Relaxed surfaces of CaAsBO5 (P21/c)

Miller indices refer to the conventional cell with roughly a = 5.0 Å, b = 7.7 Å, c = 9.9 Å, beta = 90.4°. A slab's termination, or an adsorbate's site, needn't be the most stable one. Unless it was free, the lattice is the bulk crystal's, which may come from another functional.

A (10-2) slab (12 As, 12 B, 12 Ca and 60 O atoms), relaxed in r2SCAN:
96
Lattice="7.4926 0 0 0 13.6352 0 0 0 25.4601" pbc="T T F"
O 3.126 5.676 7.566
O 0.621 12.494 7.566
O 0.74 4.371 7.981
O 3.006 11.189 7.981
B 4.325 6.113 8.162
B 6.914 12.931 8.162
O 5.224 4.999 8.307
O 6.015 11.816 8.307
O 2.614 0.385 8.497
As 1.673 5.619 8.508
O 1.133 7.203 8.497
As 2.073 12.437 8.508
O 6.652 0.525 8.553
O 4.587 7.343 8.553
Ca 0.998 2.174 8.731
Ca 2.748 8.992 8.731
Ca 4.52 1.239 9.641
O 3.033 3.048 9.639
Ca 6.719 8.057 9.641
O 0.713 9.866 9.639
O 6.328 3.056 9.905
As 5.781 4.683 9.884
O 4.911 9.874 9.905
As 5.458 11.501 9.884
O 2.188 5.295 10.145
O 1.558 12.113 10.145
O 6.842 5.845 10.356
O 4.397 12.663 10.356
B 3.049 4.124 10.471
B 0.698 10.942 10.471
O 4.391 4.716 10.874
O 6.848 11.533 10.874
O 0.649 2.072 11.076
O 3.097 8.89 11.076
B 6.808 2.705 11.405
B 4.431 9.522 11.405
O 3.102 1.003 11.617
O 0.644 7.821 11.617
O 5.912 1.521 11.722
O 5.327 8.338 11.722
O 2.539 3.773 11.973
O 1.208 10.591 11.973
As 2.021 2.143 12.1
As 1.725 8.961 12.1
O 6.763 3.767 12.24
Ca 0.854 5.569 12.202
O 4.476 10.584 12.24
Ca 2.892 12.387 12.202
O 3.016 6.51 13.22
O 0.73 13.328 13.22
Ca 4.6 4.708 13.258
Ca 6.638 11.526 13.258
As 5.471 1.316 13.36
As 5.768 8.134 13.36
O 6.285 6.504 13.487
O 4.954 13.322 13.487
O 1.581 1.939 13.738
O 2.165 8.756 13.738
O 4.391 2.457 13.843
O 6.848 9.274 13.843
B 0.685 0.755 14.055
B 3.061 7.572 14.055
O 6.843 1.387 14.384
O 4.396 8.205 14.384
O 0.644 5.561 14.586
O 3.102 12.379 14.586
B 6.795 6.153 14.989
B 4.444 12.971 14.989
O 3.096 4.432 15.104
O 0.65 11.25 15.104
O 5.934 4.982 15.315
O 5.305 11.8 15.315
O 1.165 0.403 15.555
As 2.035 5.594 15.576
O 2.581 7.221 15.555
As 1.712 12.411 15.576
O 4.459 0.411 15.821
Ca 2.973 2.22 15.819
O 6.78 7.229 15.821
Ca 0.774 9.038 15.819
Ca 6.494 1.286 16.729
Ca 4.745 8.103 16.729
O 0.841 2.934 16.907
O 2.905 9.752 16.907
O 4.879 3.074 16.963
As 5.42 4.658 16.952
O 6.36 9.892 16.963
As 5.819 11.476 16.952
O 1.477 5.279 17.153
O 2.269 12.096 17.153
B 0.578 4.164 17.299
B 3.168 10.981 17.299
O 4.486 5.906 17.479
O 6.753 12.724 17.479
O 6.872 4.601 17.894
O 4.367 11.419 17.894
